Relaxed structures from a DFT study of these cases:
- a C vacancy with 3 N in place of 3 Si beside it near the interface of SiO2 on the polar faces of 4H-SiC
- a C vacancy near the interface of SiO2 on the polar faces of 4H-SiC

They can include metastable forms and reference structures, such as a clean host or a free molecule. Learned potentials proposed many of the starting structures, and made any amorphous part.

A periodic cell (C90H8N3O63Si117, charge +2, net moment 1 μB), relaxed in r2SCAN:
281
Lattice="11.0972 0 0 -0.4268 11.089 0 -0.8096 0.6209 25.9901" pbc="T T T"
C 4.054 4.637 0.523
C 3.163 7.631 0.644
C 4.93 1.634 0.662
C 6.151 6.867 0.722
C 8.269 9.033 0.718
C 10.844 0.118 0.781
C 7.956 1.047 0.756
C 1.878 2.386 0.783
C 10.006 3.056 0.808
C 7.027 3.896 0.801
C 0.966 5.307 0.751
C 9.18 6.075 0.837
C 0.176 8.294 0.831
C 5.299 9.818 0.804
C 2.31 10.566 0.779
Si 3.622 2.901 1.238
Si 2.749 5.859 1.182
Si 5.73 5.136 1.305
Si 4.87 8.087 1.346
Si 7.03 10.325 1.279
Si 1.45 0.664 1.392
Si 6.59 2.18 1.357
Si 0.597 3.584 1.399
Si 8.733 4.325 1.405
Si 7.846 7.327 1.367
Si 1.889 8.824 1.357
Si 9.975 9.506 1.391
Si 4.027 11.046 1.37
Si 9.629 1.369 1.51
Si -0.23 6.591 1.458
C 3.614 2.902 3.184
C 5.723 5.118 3.22
C 2.747 5.849 3.157
C 4.872 8.074 3.245
C 7.029 10.315 3.213
C 1.459 0.671 3.285
C 6.59 2.156 3.258
C 0.611 3.612 3.293
C 8.73 4.364 3.291
C -0.226 6.576 3.322
C 7.868 7.324 3.264
C 1.897 8.809 3.261
C 9.993 9.527 3.288
C 4.028 11.037 3.263
C 9.597 1.391 3.358
Si 5.305 3.396 3.844
Si 2.333 4.132 3.829
Si 4.445 6.344 3.849
Si 6.168 0.43 3.861
Si 3.174 1.181 3.857
Si 0.205 1.898 3.945
Si 8.298 2.639 3.899
Si 10.439 4.848 3.916
Si 7.43 5.599 3.877
Si 1.492 7.076 3.876
Si 9.575 7.809 3.909
Si 6.585 8.577 3.857
Si 3.599 9.306 3.875
Si 0.612 10.031 3.903
Si 8.717 10.755 3.919
C 6.163 0.421 5.771
C 3.176 1.175 5.78
C 0.197 1.897 5.839
C 8.3 2.639 5.797
C 5.308 3.387 5.764
C 2.333 4.133 5.762
C 10.436 4.851 5.81
C 7.432 5.599 5.789
C 4.453 6.344 5.777
C 1.49 7.077 5.788
C 9.577 7.812 5.801
C 6.581 8.576 5.773
C 3.598 9.299 5.79
C 0.615 10.037 5.817
C 8.71 10.761 5.816
Si 6.591 2.146 6.34
Si 1.479 0.671 6.445
Si 9.572 1.396 6.418
Si 3.602 2.902 6.351
Si 0.634 3.63 6.413
Si 8.72 4.369 6.407
Si 5.725 5.11 6.406
Si 2.76 5.848 6.416
Si -0.224 6.585 6.398
Si 7.857 7.336 6.39
Si 4.882 8.072 6.406
Si 1.897 8.803 6.425
Si 9.999 9.536 6.426
Si 7.003 10.285 6.431
Si 4.028 11.02 6.354
C 9.563 1.401 8.304
C 6.584 2.13 8.271
C 3.613 2.884 8.309
C 0.655 3.631 8.306
C 8.719 4.357 8.303
C 5.718 5.089 8.334
C 2.757 5.829 8.33
C -0.223 6.591 8.281
C 7.845 7.345 8.272
C 4.875 8.076 8.317
C 1.906 8.808 8.332
C 9.996 9.549 8.317
C 4.028 11.02 8.309
C 1.496 0.681 8.375
C 6.985 10.304 8.357
Si 4.887 1.648 8.615
Si 10.046 3.113 8.886
Si 6.997 3.825 8.911
Si 1.038 5.36 8.948
Si 9.147 6.131 8.858
Si 6.152 6.831 8.923
Si 0.182 8.315 8.933
Si 8.273 9.065 8.934
Si -0.667 11.277 8.939
Si 7.858 0.947 8.976
Si 1.933 2.426 8.988
Si 4.008 4.581 8.985
Si 3.179 7.558 8.956
Si 5.274 9.798 8.993
Si 2.358 10.521 8.989
C 10.079 3.11 10.746
C 9.129 6.149 10.706
C 7.005 3.643 10.806
C 6.125 6.768 10.808
C 0.165 8.326 10.821
C 8.213 9.119 10.825
C -0.618 11.315 10.82
C 7.792 1.113 10.928
C 2.067 2.54 10.945
C 3.911 4.437 10.947
C 1.022 5.369 10.857
C 3.176 7.538 10.857
C 5.114 9.852 10.944
C 2.522 10.497 10.924
Si 8.755 4.367 11.141
Si 1.574 0.711 11.44
Si 5.74 4.984 11.425
Si -0.287 6.589 11.441
Si 7.835 7.319 11.427
Si 9.988 9.584 11.43
Si 9.611 1.466 11.51
N 6.89 2.257 11.5
Si 0.599 3.667 11.515
Si 2.715 5.842 11.515
Si 4.865 8.03 11.519
Si 1.886 8.777 11.467
Si 6.91 10.379 11.487
N 3.33 3.153 11.6
N 3.935 10.696 11.563
C 8.741 4.372 12.856
C 6.654 2.207 13.045
C 3.52 2.963 13.134
C 3.993 10.927 13.119
C 1.445 0.683 13.25
C 5.81 5.098 13.256
C -0.307 6.553 13.336
C 7.876 7.29 13.312
C 1.853 8.788 13.32
C 9.995 9.584 13.288
C 7.006 10.296 13.344
C 0.539 3.648 13.434
C 2.758 5.876 13.397
C 4.907 8.043 13.439
C 9.585 1.477 13.466
Si 5.318 3.402 13.734
Si 6.138 0.466 13.768
Si 3.157 1.144 13.761
Si 7.619 5.457 13.825
Si 8.348 2.904 13.882
Si 10.172 4.821 13.906
Si 4.54 6.288 13.945
Si 9.573 7.84 13.875
Si 0.606 10.055 13.896
Si 0.233 1.894 14.024
Si 2.207 4.221 14.043
Si 1.388 7.085 13.954
Si 6.644 8.545 14.002
Si 3.535 9.198 14.031
Si 8.712 10.806 13.955
C 8.672 4.42 15.18
O 5.959 0.649 15.377
O 3.053 1.059 15.41
O 5.367 3.476 15.385
H 1.22 7.155 15.4
O 4.816 6.075 15.544
O 9.535 7.98 15.496
O 0.724 10.252 15.524
O 6.995 8.595 15.621
O 3.329 8.948 15.647
O 8.721 10.56 15.577
O 0.526 1.694 15.66
O 1.988 4.437 15.657
Si 1.658 0.58 16.174
Si 8.496 9.051 16.159
H 8.63 4.445 16.264
Si 5.176 4.742 16.417
Si 6.175 0.8 16.996
H 10.437 1.73 17.113
Si 2.427 5.083 17.102
O 2.508 6.695 17.051
Si 3.082 8.216 17.108
O 7.441 1.782 17.225
O 3.889 4.436 17.338
O 6.321 5.059 17.5
O 6.011 10.407 17.623
O 4.868 1.493 17.674
O 8.832 9.014 17.706
O 4.54 8.171 17.771
O 1.389 11.506 17.765
O 9.989 1.456 17.922
O 2.045 9.043 18.03
Si 8.59 2.126 18.332
O 1.53 4.575 18.338
O 8.759 3.749 18.45
Si 5.618 9.098 18.524
O 8.987 6.482 18.623
Si 8.442 7.991 18.9
O 6.827 8.095 18.907
Si 1.516 10.309 18.903
Si 4.552 2.207 19.112
Si 5.909 4.992 19.121
O 2.99 2.583 19.279
O 5.483 3.469 19.404
Si 8.73 5.069 19.404
H 4.869 5.951 19.476
O 0.086 10.075 19.61
O 8.122 1.444 19.727
Si 1.887 3.687 19.671
O 4.99 9.614 19.902
O 7.237 5.241 20.006
O 2.57 10.596 20.114
O 4.985 1.153 20.241
O 0.521 2.986 20.183
O 9.094 8.568 20.244
O 9.796 4.863 20.592
Si 4.115 10.748 20.624
Si -0.984 9.707 20.778
O 2.429 4.637 20.895
Si 8.647 1.161 21.233
Si -0.536 3.598 21.268
O 9.238 10.983 21.256
O 9.495 2.473 21.692
O 1.056 6.699 21.765
O -0.207 9.042 22.04
O 7.343 0.924 22.188
Si 1.634 5.239 22.183
O 4.542 10.644 22.184
O 0.376 4.221 22.48
Si 0.2 7.658 22.75
Si 5.621 11.509 23.049
O 9.971 6.824 23.222
O 2.509 5.481 23.53
O 5.197 1.541 23.821
O 1.142 7.942 24.048
O 8.828 4.484 24.13
O 9.753 2.044 24.331
O 4.144 3.704 24.254
O 5.068 5.999 24.331
O 3.935 8.199 24.291
O 6.678 8.244 24.306
O 6.16 10.654 24.303
O 2.607 1.608 24.395
O 2.396 10.138 24.362
O 8.709 10.38 24.354
O -0.006 11.248 24.353
Si 9.595 5.901 24.487
Si 3.673 5.174 24.614
Si 4.079 2.201 24.753
Si 5.315 7.521 24.835
Si 2.437 8.577 24.774
Si 7.312 9.675 24.844
Si 1.493 11.335 24.918
Si 9.624 11.637 24.896
Si 8.79 3.137 25.059
O 7.435 2.153 25.349
O -0.093 5.674 25.312
O 8.562 6.79 25.383
H 0.983 3.019 25.677
H 6.248 4.507 25.696
H -0.653 8.864 25.725
H 4.459 10.448 25.7

A periodic cell (C90H8N3O63Si117, charge +3), relaxed in r2SCAN:
281
Lattice="11.0972 0 0 -0.4268 11.089 0 -0.8096 0.6209 25.9901" pbc="T T T"
C 4.055 4.637 0.521
C 3.164 7.631 0.642
C 4.93 1.635 0.66
C 0.967 5.308 0.749
C 6.152 6.868 0.719
C 8.271 9.032 0.717
C 10.845 0.118 0.778
C 7.957 1.046 0.753
C 1.879 2.386 0.781
C 10.007 3.055 0.807
C 7.028 3.896 0.799
C 9.181 6.075 0.836
C 0.177 8.294 0.83
C 5.3 9.818 0.802
C 2.311 10.566 0.776
Si 3.623 2.901 1.231
Si 2.751 5.859 1.175
Si 5.731 5.137 1.298
Si 4.872 8.086 1.34
Si 7.031 10.325 1.272
Si 1.45 0.664 1.386
Si 6.59 2.179 1.351
Si 0.597 3.584 1.393
Si 8.734 4.324 1.4
Si 7.847 7.327 1.362
Si 1.891 8.823 1.351
Si 9.976 9.506 1.386
Si 4.028 11.046 1.363
Si 9.631 1.369 1.505
Si -0.229 6.591 1.454
C 3.614 2.902 3.182
C 5.724 5.119 3.219
C 2.748 5.85 3.156
C 4.874 8.073 3.245
C 7.03 10.314 3.211
C 1.46 0.671 3.283
C 6.591 2.157 3.256
C 0.612 3.612 3.292
C 8.731 4.365 3.29
C -0.225 6.576 3.322
C 7.869 7.324 3.264
C 1.898 8.809 3.259
C 9.994 9.527 3.287
C 4.029 11.037 3.261
C 9.598 1.391 3.357
Si 3.175 1.181 3.848
Si 5.306 3.396 3.835
Si 2.333 4.133 3.821
Si 4.446 6.343 3.842
Si 6.169 0.43 3.852
Si 0.206 1.897 3.939
Si 8.3 2.64 3.891
Si 10.44 4.848 3.911
Si 7.431 5.599 3.872
Si 1.494 7.076 3.87
Si 9.576 7.809 3.904
Si 6.586 8.577 3.85
Si 3.6 9.305 3.867
Si 0.613 10.031 3.896
Si 8.718 10.754 3.913
C 6.165 0.421 5.768
C 3.176 1.175 5.777
C 0.199 1.896 5.84
C 8.303 2.64 5.795
C 5.31 3.388 5.761
C 2.333 4.134 5.76
C 10.437 4.851 5.812
C 7.433 5.599 5.79
C 4.455 6.343 5.779
C 1.492 7.077 5.789
C 9.578 7.812 5.802
C 6.582 8.576 5.774
C 3.599 9.297 5.788
C 0.616 10.037 5.817
C 8.711 10.76 5.816
Si 6.594 2.147 6.324
Si 3.601 2.903 6.335
Si 4.029 11.018 6.338
Si 1.48 0.671 6.438
Si 9.573 1.395 6.411
Si 0.635 3.63 6.406
Si 8.721 4.369 6.401
Si 5.728 5.109 6.4
Si 2.761 5.848 6.41
Si -0.223 6.585 6.393
Si 7.858 7.337 6.384
Si 4.884 8.072 6.4
Si 1.898 8.803 6.418
Si 10 9.536 6.42
Si 7.004 10.286 6.424
C 9.564 1.4 8.305
C 6.586 2.131 8.267
C 3.613 2.885 8.302
C 0.657 3.63 8.307
C 8.722 4.356 8.308
C 5.722 5.086 8.342
C 2.759 5.828 8.332
C -0.222 6.591 8.283
C 7.846 7.345 8.274
C 4.877 8.076 8.319
C 1.908 8.807 8.334
C 9.996 9.549 8.318
C 4.029 11.019 8.304
C 1.498 0.679 8.38
C 6.984 10.305 8.361
Si 4.886 1.649 8.579
Si 10.049 3.111 8.88
Si 7.002 3.821 8.905
Si 1.039 5.36 8.942
Si 9.149 6.132 8.853
Si 6.154 6.832 8.919
Si 0.183 8.315 8.928
Si 8.274 9.065 8.931
Si -0.667 11.275 8.934
Si 7.857 0.949 8.965
Si 1.936 2.426 8.978
Si 4.009 4.579 8.977
Si 3.182 7.557 8.95
Si 5.272 9.799 8.983
Si 2.363 10.519 8.979
C 10.081 3.104 10.746
C 9.129 6.151 10.707
C 7.001 3.625 10.819
C 6.126 6.771 10.81
C 0.165 8.329 10.822
C 8.21 9.122 10.827
C -0.622 11.314 10.82
C 7.776 1.121 10.928
C 2.081 2.538 10.945
C 3.914 4.422 10.949
C 1.025 5.367 10.858
C 3.18 7.539 10.858
C 5.106 9.868 10.945
C 2.539 10.498 10.929
Si 8.773 4.375 11.143
Si 1.565 0.712 11.445
Si 5.739 4.991 11.435
Si -0.285 6.59 11.443
Si 7.836 7.322 11.43
Si 9.984 9.584 11.433
Si 9.615 1.467 11.516
N 6.937 2.279 11.524
Si 0.599 3.671 11.518
Si 2.712 5.844 11.52
Si 4.864 8.027 11.525
Si 1.881 8.766 11.474
Si 6.911 10.377 11.495
N 3.315 3.166 11.611
N 3.918 10.647 11.586
C 8.737 4.369 12.857
C 6.65 2.206 13.032
C 3.523 2.959 13.112
C 3.991 10.928 13.105
C 1.438 0.681 13.252
C 5.812 5.104 13.261
C -0.308 6.553 13.337
C 7.877 7.29 13.315
C 1.853 8.788 13.323
C 9.994 9.583 13.29
C 7.006 10.294 13.348
C 0.537 3.645 13.433
C 2.76 5.876 13.401
C 4.908 8.048 13.443
C 9.578 1.476 13.469
Si 5.316 3.413 13.739
Si 6.142 0.459 13.774
Si 3.145 1.143 13.764
Si 7.619 5.463 13.832
Si 8.357 2.912 13.896
Si 10.169 4.827 13.913
Si 9.571 7.842 13.882
Si 0.6 10.054 13.905
Si 0.23 1.894 14.034
Si 4.54 6.292 13.957
Si 1.382 7.086 13.965
Si 6.648 8.543 14.013
Si 3.528 9.185 14.047
Si 8.711 10.802 13.965
Si 2.191 4.234 14.062
C 8.672 4.424 15.186
O 5.952 0.658 15.372
O 3.051 1.057 15.407
O 5.359 3.479 15.382
H 1.217 7.156 15.41
O 4.818 6.076 15.549
O 9.536 7.979 15.5
O 0.722 10.255 15.527
O 6.999 8.592 15.625
O 8.722 10.557 15.582
O 0.531 1.699 15.661
O 1.967 4.446 15.666
O 3.323 8.946 15.654
Si 1.657 0.58 16.187
Si 8.499 9.049 16.174
H 8.63 4.443 16.271
Si 5.171 4.742 16.427
Si 6.173 0.802 17.002
H 10.452 1.77 17.144
Si 2.417 5.086 17.119
O 2.502 6.696 17.051
Si 3.078 8.216 17.126
O 7.444 1.779 17.217
O 3.877 4.431 17.332
O 6.318 5.055 17.502
O 6.004 10.404 17.614
O 4.867 1.499 17.671
O 8.838 9.014 17.715
O 4.541 8.168 17.771
O 1.39 11.507 17.771
O 9.986 1.453 17.925
O 2.04 9.046 18.035
Si 8.587 2.126 18.337
O 1.522 4.574 18.348
O 8.756 3.75 18.441
Si 5.618 9.097 18.528
O 8.986 6.481 18.621
Si 8.443 7.988 18.91
O 6.828 8.095 18.902
Si 1.511 10.309 18.917
Si 4.549 2.206 19.116
Si 5.912 4.991 19.131
O 2.987 2.583 19.276
O 5.48 3.469 19.404
Si 8.734 5.067 19.405
H 4.87 5.952 19.476
O 0.079 10.075 19.611
O 8.113 1.444 19.726
Si 1.885 3.682 19.683
O 4.987 9.614 19.901
O 7.242 5.238 20.009
O 2.567 10.594 20.122
O 4.985 1.148 20.237
O 0.52 2.977 20.19
O 9.091 8.565 20.253
O 9.803 4.859 20.586
Si 4.114 10.746 20.63
Si -0.988 9.708 20.785
O 2.429 4.634 20.9
Si 8.641 1.162 21.234
Si -0.536 3.595 21.273
O 9.233 10.985 21.255
O 9.487 2.475 21.69
O 1.055 6.699 21.765
O -0.205 9.045 22.043
O 7.339 0.923 22.188
Si 1.631 5.24 22.187
O 4.541 10.642 22.187
O 0.374 4.221 22.483
Si 0.2 7.659 22.75
Si 5.62 11.508 23.052
O 9.971 6.825 23.221
O 2.507 5.484 23.532
O 5.197 1.54 23.823
O 1.142 7.942 24.049
O 8.827 4.485 24.129
O 9.754 2.045 24.328
O 4.143 3.704 24.252
O 5.07 5.998 24.331
O 3.937 8.199 24.289
O 6.682 8.242 24.303
O 6.16 10.653 24.306
O 2.605 1.61 24.394
O 2.399 10.139 24.36
O 8.71 10.378 24.351
O -0.006 11.246 24.35
Si 9.595 5.902 24.485
Si 3.674 5.175 24.61
Si 4.077 2.201 24.749
Si 5.317 7.52 24.83
Si 2.439 8.578 24.769
Si 7.315 9.673 24.84
Si 1.494 11.335 24.913
Si 9.625 11.637 24.891
Si 8.79 3.137 25.054
O 7.436 2.152 25.348
O -0.093 5.672 25.312
O 8.565 6.792 25.384
H 0.983 3.019 25.675
H 6.249 4.508 25.693
H -0.653 8.863 25.723
H 4.46 10.447 25.698

A periodic cell (C90H8N3O63Si117, charge +4, net moment 1 μB), relaxed in r2SCAN:
281
Lattice="11.0972 0 0 -0.4268 11.089 0 -0.8096 0.6209 25.9901" pbc="T T T"
C 4.051 4.637 0.519
C 3.167 7.633 0.637
C 7.959 1.046 0.744
C 4.929 1.634 0.658
C 0.958 5.297 0.732
C 6.159 6.865 0.716
C 8.276 9.033 0.712
C 10.847 0.117 0.773
C 1.878 2.388 0.777
C 10.004 3.05 0.799
C 7.024 3.893 0.794
C 9.19 6.062 0.813
C 0.183 8.295 0.824
C 5.302 9.818 0.797
C 2.312 10.568 0.771
Si 3.622 2.903 1.232
Si 2.754 5.869 1.179
Si 5.728 5.138 1.301
Si 4.873 8.09 1.341
Si 7.029 10.326 1.272
Si 1.45 0.665 1.385
Si 6.585 2.178 1.351
Si 0.59 3.576 1.398
Si 8.73 4.315 1.399
Si 7.845 7.341 1.367
Si 1.896 8.831 1.352
Si 9.976 9.512 1.388
Si 4.027 11.048 1.363
Si 9.63 1.366 1.505
Si -0.225 6.609 1.464
C 3.614 2.903 3.181
C 5.724 5.118 3.217
C 2.746 5.851 3.153
C 4.875 8.073 3.242
C 7.032 10.314 3.208
C 1.461 0.672 3.281
C 6.592 2.156 3.254
C 0.611 3.613 3.29
C 8.73 4.365 3.284
C -0.226 6.577 3.319
C 7.873 7.323 3.261
C 1.899 8.811 3.257
C 9.996 9.528 3.285
C 4.03 11.037 3.26
C 9.599 1.391 3.355
Si 3.175 1.181 3.849
Si 5.305 3.396 3.836
Si 2.333 4.133 3.822
Si 4.447 6.344 3.845
Si 6.169 0.43 3.853
Si 0.206 1.897 3.941
Si 8.299 2.639 3.891
Si 10.438 4.848 3.913
Si 7.43 5.599 3.873
Si 1.496 7.081 3.873
Si 9.576 7.814 3.909
Si 6.586 8.579 3.852
Si 3.601 9.307 3.869
Si 0.614 10.034 3.899
Si 8.718 10.756 3.915
C 6.166 0.422 5.767
C 3.176 1.176 5.777
C 0.199 1.897 5.839
C 8.303 2.642 5.794
C 5.31 3.389 5.761
C 2.332 4.136 5.759
C 10.437 4.852 5.81
C 7.433 5.6 5.789
C 4.455 6.344 5.779
C 1.491 7.078 5.788
C 9.578 7.814 5.802
C 6.582 8.576 5.773
C 3.599 9.298 5.787
C 0.616 10.038 5.817
C 8.711 10.761 5.816
Si 6.595 2.148 6.324
Si 3.6 2.905 6.335
Si 4.029 11.019 6.336
Si 1.481 0.671 6.439
Si 9.573 1.396 6.412
Si 0.634 3.631 6.408
Si 8.721 4.37 6.402
Si 5.728 5.109 6.402
Si 2.761 5.848 6.412
Si -0.223 6.586 6.395
Si 7.858 7.338 6.386
Si 4.884 8.072 6.401
Si 1.898 8.804 6.419
Si 10 9.538 6.423
Si 7.004 10.287 6.425
C 9.564 1.402 8.305
C 6.587 2.133 8.266
C 3.611 2.888 8.303
C 0.657 3.632 8.306
C 8.722 4.358 8.309
C 5.722 5.088 8.345
C 2.759 5.83 8.332
C -0.222 6.593 8.282
C 7.845 7.347 8.274
C 4.876 8.077 8.32
C 1.908 8.809 8.335
C 9.995 9.551 8.319
C 4.029 11.021 8.303
C 1.498 0.681 8.383
C 6.983 10.307 8.365
Si 4.885 1.653 8.572
Si 10.049 3.113 8.881
Si 7.002 3.823 8.903
Si 1.038 5.362 8.944
Si 9.149 6.135 8.853
Si 6.154 6.834 8.921
Si 0.182 8.317 8.928
Si 8.274 9.066 8.933
Si -0.668 11.277 8.936
Si 7.859 0.952 8.964
Si 1.935 2.428 8.982
Si 4.008 4.581 8.98
Si 3.18 7.558 8.951
Si 5.27 9.8 8.979
Si 2.363 10.521 8.975
C 10.079 3.108 10.746
C 9.129 6.152 10.706
C 6.986 3.622 10.821
C 6.125 6.772 10.812
C 0.166 8.332 10.822
C 8.211 9.121 10.828
C -0.622 11.316 10.823
C 7.777 1.123 10.933
C 2.077 2.541 10.947
C 1.024 5.368 10.857
C 3.177 7.542 10.86
C 2.541 10.514 10.928
C 3.911 4.427 10.951
C 5.104 9.872 10.95
Si 8.774 4.375 11.14
Si 1.565 0.72 11.45
Si 5.731 4.989 11.439
Si -0.285 6.59 11.443
Si 7.836 7.321 11.435
Si 9.986 9.585 11.437
Si 9.624 1.469 11.522
N 6.958 2.28 11.534
Si 0.598 3.671 11.519
Si 2.712 5.844 11.52
Si 4.862 8.016 11.532
Si 1.88 8.764 11.475
Si 6.918 10.373 11.506
N 3.32 3.16 11.611
N 3.916 10.614 11.602
C 8.728 4.369 12.854
C 6.644 2.201 13.024
C 3.522 2.959 13.121
C 3.994 10.934 13.089
C 1.436 0.683 13.254
C 5.809 5.104 13.262
C -0.31 6.554 13.337
C 7.876 7.289 13.317
C 1.852 8.792 13.322
C 9.994 9.583 13.292
C 0.535 3.647 13.433
C 2.758 5.877 13.401
C 4.908 8.048 13.445
C 7.01 10.29 13.353
C 9.579 1.476 13.473
Si 5.314 3.413 13.743
Si 6.15 0.453 13.778
Si 3.141 1.144 13.766
Si 7.616 5.463 13.834
Si 8.368 2.914 13.899
Si 10.17 4.827 13.909
Si 9.571 7.841 13.887
Si 0.598 10.056 13.909
Si 0.233 1.897 14.041
Si 4.538 6.288 13.962
Si 1.382 7.084 13.966
Si 6.651 8.539 14.021
Si 8.716 10.8 13.973
Si 2.193 4.231 14.06
Si 3.524 9.168 14.056
C 8.674 4.427 15.184
O 5.946 0.657 15.369
O 3.057 1.044 15.406
O 5.368 3.477 15.384
H 1.218 7.163 15.41
O 9.537 7.979 15.503
O 0.719 10.254 15.529
O 4.821 6.074 15.551
O 7.001 8.591 15.63
O 8.722 10.556 15.586
O 0.54 1.701 15.664
O 1.968 4.444 15.663
O 3.32 8.946 15.657
Si 1.66 0.578 16.191
Si 8.501 9.049 16.182
H 8.634 4.439 16.269
Si 5.173 4.739 16.433
Si 6.173 0.799 17.005
O 2.501 6.692 17.048
Si 2.416 5.082 17.119
Si 3.078 8.211 17.135
O 7.446 1.775 17.211
H 10.473 1.796 17.172
O 3.876 4.426 17.33
O 6.319 5.055 17.507
O 6.004 10.399 17.61
O 4.868 1.497 17.672
O 8.839 9.015 17.722
O 4.545 8.162 17.767
O 1.392 11.506 17.774
O 9.986 1.453 17.929
O 2.041 9.045 18.039
Si 8.585 2.126 18.335
O 1.521 4.569 18.347
O 8.755 3.75 18.436
Si 5.618 9.094 18.528
O 8.986 6.48 18.62
Si 8.442 7.986 18.914
O 6.828 8.095 18.906
Si 1.509 10.307 18.921
Si 4.55 2.203 19.118
Si 5.912 4.989 19.136
O 2.988 2.58 19.276
O 5.482 3.466 19.404
Si 8.733 5.066 19.401
H 4.869 5.949 19.482
O 0.074 10.075 19.607
O 8.107 1.444 19.723
Si 1.885 3.677 19.681
O 4.978 9.611 19.895
O 7.244 5.236 20.012
O 2.56 10.593 20.129
O 4.984 1.145 20.24
O 0.522 2.972 20.193
O 9.091 8.561 20.259
O 9.805 4.859 20.582
Si 4.109 10.743 20.627
Si -0.992 9.711 20.781
O 2.428 4.629 20.901
Si 8.638 1.163 21.229
Si -0.539 3.593 21.268
O 9.229 10.986 21.255
O 9.483 2.476 21.691
O 1.058 6.701 21.763
O -0.204 9.054 22.042
O 7.339 0.923 22.191
Si 1.628 5.238 22.181
O 4.538 10.636 22.185
O 0.365 4.226 22.485
Si 0.204 7.667 22.738
Si 5.619 11.502 23.044
O 9.97 6.831 23.211
O 2.498 5.479 23.535
O 5.198 1.529 23.829
O 1.141 7.945 24.046
O 8.82 4.485 24.128
O 9.75 2.041 24.325
O 4.152 3.705 24.253
O 5.07 5.997 24.33
O 3.943 8.203 24.287
O 6.697 8.229 24.309
O 8.714 10.372 24.349
O 6.158 10.642 24.299
O -0.004 11.244 24.347
O 2.601 1.617 24.393
O 2.405 10.143 24.358
Si 9.59 5.899 24.457
Si 3.673 5.173 24.601
Si 4.078 2.2 24.742
Si 5.32 7.519 24.822
Si 2.442 8.58 24.758
Si 7.317 9.671 24.831
Si 1.496 11.337 24.905
Si 9.627 11.633 24.882
Si 8.786 3.13 25.046
O 7.43 2.148 25.346
O -0.106 5.709 25.316
O 8.578 6.794 25.389
H 0.982 3.022 25.671
H 6.244 4.503 25.688
H -0.647 8.863 25.718
H 4.462 10.448 25.693
